Relaxed surfaces of LuMgNi4 (F-43m)

Miller indices refer to the conventional cell with roughly a = 6.9 Å. A slab's termination, or an adsorbate's site, needn't be the most stable one. Unless it was free, the lattice is the bulk crystal's, which may come from another functional.

A (111) slab (4 Lu, 4 Mg and 16 Ni atoms), relaxed in RPBE with the first 12 atoms held:
24
Lattice="4.9674 0 0 0 8.6038 0 0 0 23.3517" pbc="T T F"
Ni 2.484 0.01 10.158
Ni 1.25 2.146 10.158
Ni 3.717 2.146 10.158
Ni 0 4.311 10.158
Ni 1.234 6.448 10.158
Ni 3.734 6.448 10.158
Mg 0 0 11.676
Mg 2.484 4.302 11.676
Ni 2.484 1.434 12.173
Ni 0 5.736 12.173
Lu 0 2.868 12.69
Lu 2.484 7.17 12.69
Mg 2.484 1.471 7.642
Ni 0 2.716 8.197
Ni 2.484 7.332 8.188
Lu 2.484 4.45 8.603
Lu 0 8.448 8.61
Ni 1.21 0.76 14.127
Ni 3.758 0.76 14.127
Ni 1.234 4.96 14.131
Ni 3.734 4.96 14.131
Ni 0 7.193 14.071
Ni 2.484 2.869 14.214
Mg 0 2.868 15.62

A (111) slab (4 Lu, 4 Mg and 16 Ni atoms), relaxed in RPBE with the first 15 atoms held:
24
Lattice="4.9674 0 0 0 8.6038 0 0 0 23.3517" pbc="T T F"
Mg 2.484 1.471 6.392
Ni 0 2.716 6.947
Ni 2.484 7.332 6.938
Lu 2.484 4.45 7.353
Lu 0 8.448 7.36
Ni 2.484 0.01 8.908
Ni 1.25 2.146 8.908
Ni 3.717 2.146 8.908
Ni 0 4.311 8.908
Ni 1.234 6.448 8.908
Ni 3.734 6.448 8.908
Mg 0 0 10.426
Mg 2.484 4.302 10.426
Ni 2.484 1.434 10.923
Ni 0 5.736 10.923
Lu 0 2.866 11.397
Lu 2.484 7.172 11.593
Ni 1.202 0.774 12.883
Ni 3.765 0.774 12.883
Ni 1.227 4.943 12.886
Ni 3.74 4.943 12.886
Ni 0 7.186 12.853
Ni 2.484 2.867 12.957
Mg 0 2.868 14.354

A (111) slab (4 Lu, 4 Mg and 16 Ni atoms), relaxed in RPBE with the first 13 atoms held:
24
Lattice="4.9674 0 0 0 8.6038 0 0 0 23.3517" pbc="T T F"
Mg 0 2.868 6.482
Ni 2.484 2.869 7.888
Ni 1.21 0.76 7.975
Ni 3.758 0.76 7.975
Ni 1.234 4.96 7.971
Ni 3.734 4.96 7.971
Ni 0 7.193 8.031
Lu 0 2.868 9.412
Lu 2.484 7.17 9.412
Ni 2.484 1.434 9.929
Ni 0 5.736 9.929
Mg 0 0 10.426
Mg 2.484 4.302 10.426
Ni 2.484 0.018 11.91
Ni 1.25 6.434 11.917
Ni 3.717 6.434 11.917
Ni 1.261 2.162 11.973
Ni 3.706 2.162 11.973
Ni 0 4.299 11.975
Lu 2.484 4.453 13.509
Lu 0 8.435 13.481
Ni 0 2.709 13.93
Ni 2.484 7.339 13.886
Mg 2.484 1.461 14.465

A (111) slab with H added as an adsorbate (1 H, 4 Lu, 4 Mg and 16 Ni atoms), relaxed in RPBE with the first 13 atoms held:
25
Lattice="4.9674 0 0 0 8.6038 0 0 0 23.3517" pbc="T T F"
Mg 0 2.868 6.482
Ni 2.484 2.869 7.888
Ni 1.21 0.76 7.975
Ni 3.758 0.76 7.975
Ni 1.234 4.96 7.971
Ni 3.734 4.96 7.971
Ni 0 7.193 8.031
Lu 0 2.868 9.412
Lu 2.484 7.17 9.412
Ni 2.484 1.434 9.929
Ni 0 5.736 9.929
Mg 0 0 10.426
Mg 2.484 4.302 10.426
Ni 2.484 0.033 11.946
Ni 1.25 6.445 11.879
Ni 3.717 6.445 11.879
Ni 1.258 2.162 11.969
Ni 3.709 2.162 11.969
Ni 0 4.306 11.984
Lu 0 8.377 13.507
Lu 2.484 4.537 13.578
Ni 0 2.687 13.922
Ni 2.484 7.259 13.886
Mg 2.484 1.457 14.417
H 2.484 6.233 15.082

A (111) slab with H added as an adsorbate (1 H, 4 Lu, 4 Mg and 16 Ni atoms), relaxed in RPBE with the first 15 atoms held:
25
Lattice="4.9674 0 0 0 8.6038 0 0 0 23.3517" pbc="T T F"
Mg 2.484 1.471 6.392
Ni 0 2.716 6.947
Ni 2.484 7.332 6.938
Lu 2.484 4.45 7.353
Lu 0 8.448 7.36
Ni 2.484 0.01 8.908
Ni 1.25 2.146 8.908
Ni 3.717 2.146 8.908
Ni 0 4.311 8.908
Ni 1.234 6.448 8.908
Ni 3.734 6.448 8.908
Mg 0 0 10.426
Mg 2.484 4.302 10.426
Ni 2.484 1.434 10.923
Ni 0 5.736 10.923
Lu 0 2.865 11.389
Lu 2.484 7.185 11.604
Ni 1.212 0.794 12.925
Ni 3.756 0.794 12.925
Ni 2.484 2.884 12.919
Ni 1.225 4.95 12.869
Ni 3.743 4.95 12.869
Ni 0 7.168 12.878
H 0 8.588 13.824
Mg 0 2.92 14.335

A (111) slab with H added as an adsorbate (1 H, 4 Lu, 4 Mg and 16 Ni atoms), relaxed in RPBE with the first 13 atoms held:
25
Lattice="4.9674 0 0 0 8.6038 0 0 0 23.3517" pbc="T T F"
Mg 0 2.868 6.482
Ni 2.484 2.869 7.888
Ni 1.21 0.76 7.975
Ni 3.758 0.76 7.975
Ni 1.234 4.96 7.971
Ni 3.734 4.96 7.971
Ni 0 7.193 8.031
Lu 0 2.868 9.412
Lu 2.484 7.17 9.412
Ni 2.484 1.434 9.929
Ni 0 5.736 9.929
Mg 0 0 10.426
Mg 2.484 4.302 10.426
Ni 1.253 6.43 11.923
Ni 3.714 6.43 11.923
Ni 2.484 8.602 11.864
Ni 1.265 2.143 11.971
Ni 3.702 2.143 11.971
Ni 0 4.289 11.986
Lu 2.484 4.456 13.52
Lu 0 8.376 13.532
Ni 0 2.657 13.918
Ni 2.484 7.372 13.9
Mg 2.484 1.45 14.477
H 2.484 8.042 15.298

A (111) slab with N added as an adsorbate (4 Lu, 4 Mg, 1 N and 16 Ni atoms), relaxed in RPBE with the first 15 atoms held:
25
Lattice="4.9674 0 0 0 8.6038 0 0 0 23.3517" pbc="T T F"
Mg 2.484 1.471 6.392
Ni 0 2.716 6.947
Ni 2.484 7.332 6.938
Lu 2.484 4.45 7.353
Lu 0 8.448 7.36
Ni 2.484 0.01 8.908
Ni 1.25 2.146 8.908
Ni 3.717 2.146 8.908
Ni 0 4.311 8.908
Ni 1.234 6.448 8.908
Ni 3.734 6.448 8.908
Mg 0 0 10.426
Mg 2.484 4.302 10.426
Ni 2.484 1.434 10.923
Ni 0 5.736 10.923
Lu 0 2.873 11.39
Lu 2.484 7.154 11.592
Ni 2.484 2.878 12.919
Ni 1.238 4.933 12.864
Ni 3.73 4.933 12.864
Ni 1.259 0.768 12.979
Ni 3.709 0.768 12.979
Ni 0 7.1 13.003
N 0 8.596 13.953
Mg 0 2.934 14.348

A (111) slab with N added as an adsorbate (4 Lu, 4 Mg, 1 N and 16 Ni atoms), relaxed in RPBE with the first 15 atoms held:
25
Lattice="4.9674 0 0 0 8.6038 0 0 0 23.3517" pbc="T T F"
Mg 2.484 1.471 6.392
Ni 0 2.716 6.947
Ni 2.484 7.332 6.938
Lu 2.484 4.45 7.353
Lu 0 8.448 7.36
Ni 2.484 0.01 8.908
Ni 1.25 2.146 8.908
Ni 3.717 2.146 8.908
Ni 0 4.311 8.908
Ni 1.234 6.448 8.908
Ni 3.734 6.448 8.908
Mg 0 0 10.426
Mg 2.484 4.302 10.426
Ni 2.484 1.434 10.923
Ni 0 5.736 10.923
Lu 0 2.863 11.393
Lu 2.484 7.161 11.619
Ni 1.202 0.758 12.867
Ni 3.766 0.758 12.867
Ni 2.484 2.855 12.923
Ni 1.266 4.943 13.019
Ni 3.701 4.943 13.019
Ni 0 7.186 13.048
N 0 5.685 14.04
Mg 0 2.859 14.356
